Relaxed point defects in YTa3O9 (P21/m)

Each is one defect in a periodic cell, named by the atoms that it adds and removes. Nearby atoms may have rearranged, and its site needn't be the most stable one. Unless it was free, the lattice is the bulk crystal's, which may come from another functional.

One Ta vacancy (O72Ta23Y8, net moment 1 μB), relaxed in r2SCAN:
103
Lattice="-0.3482 7.4489 8.2132 0.3482 7.4489 -8.2132 -10.5212 -22.3466 0.0034" pbc="T T T"
O -8.506 -10.709 -7.208
O -3.227 -0.384 -7.246
O -5.765 -4.204 -6.408
Ta -7.501 -11.088 -5.714
Ta -7.457 -7.478 -5.715
Ta -2.312 -0.057 -5.691
Ta -2.244 3.795 -5.739
O -2.787 1.875 -5.649
O -6.771 -9.285 -5.361
O -1.52 5.598 -5.368
Y -10.104 -13.014 -4.56
Y -4.872 -5.552 -4.587
O -9.149 -15.249 -4.547
O -8.973 -10.809 -4.362
O -3.728 -3.37 -4.358
O -3.703 -0.329 -4.377
O -6.44 -7.1 -3.836
O -1.194 3.406 -3.837
O -1.187 7.781 -3.844
O -6.494 -3.939 -3.749
Y 0.013 5.569 -3.618
Y -5.319 -1.731 -3.512
O -8.782 -13.005 -2.817
O -3.344 1.872 -2.831
O -2.093 5.597 -2.577
Ta -7.995 -11.408 -2.506
O -7.342 -9.323 -2.549
Ta -7.89 -7.515 -2.482
O -2.105 -1.835 -2.545
Ta -2.656 3.682 -2.483
Ta -2.595 0.097 -2.417
O -9.685 -18.122 -1.78
O -9.331 -15.509 -1.763
O -4.409 -3.206 -1.757
O -9.669 -10.634 -1.743
O -9.643 -7.918 -1.749
O -4.38 -0.429 -1.724
O -8.048 -15.747 -1.601
O -1.484 7.852 -1.083
O -6.975 -11.624 -0.95
O -6.899 -6.999 -1.016
O -6.965 -4.085 -0.972
O -1.613 0.449 -0.953
O -1.672 3.359 -0.963
O -9.959 -20.412 -0.18
O -4.746 -5.547 -0.195
O -4.883 1.798 -0.219
O -9.956 -12.978 -0.135
Ta -5.32 -11.203 -0.031
Ta -10.513 -11.068 -0.01
Ta -5.268 -3.753 -0.014
Ta -0.019 3.775 0.043
Ta -5.348 -7.455 0.096
Ta -10.334 -7.398 0.073
O -5.859 -1.78 0.091
Ta -5.01 -0.096 0.148
O -0.431 5.674 0.122
Ta -10.524 -14.76 0.173
O -5.802 -9.319 0.176
O -0.497 13.096 0.22
O -8.771 -15.232 0.949
O -8.85 -10.723 1.025
O -8.765 -7.767 1.015
O -3.627 -3.267 1.001
O -3.46 -0.496 1.028
O -3.632 4.088 0.986
O -6.107 -6.934 1.738
O -6.119 -4.156 1.76
O -6.05 0.465 1.782
O -0.837 0.548 1.77
O -0.877 3.307 1.762
O -0.843 7.965 1.819
O -0.862 10.723 1.773
Ta -7.829 -11.082 2.499
Ta -2.626 3.804 2.493
O -8.368 -13.018 2.611
O -8.397 -5.538 2.609
Ta -2.463 -0.001 2.597
O -3.161 1.872 2.581
Ta -7.884 -7.46 2.784
O -1.89 5.611 2.815
O -7.148 -9.302 2.89
Y -10.499 -13.017 3.578
Y -5.251 -5.574 3.581
O -9.294 -15.227 3.826
O -9.329 -10.884 3.868
O -4.048 -3.382 3.85
O -4.033 -0.295 3.883
O -6.683 -7.121 4.264
O -6.816 -4.041 4.385
O -1.563 3.439 4.384
O -1.533 7.779 4.387
Y -0.37 5.595 4.649
Y -5.629 -1.878 4.664
O -9.03 -13.093 5.392
O -3.699 1.881 5.411
Ta -8.374 -11.38 5.744
O -7.918 -9.203 5.678
Ta -3.017 3.701 5.748
Ta -3.056 0.042 5.768
O -4.756 -3.269 6.46
O -4.726 -0.487 6.473
O -2.017 3.347 7.254
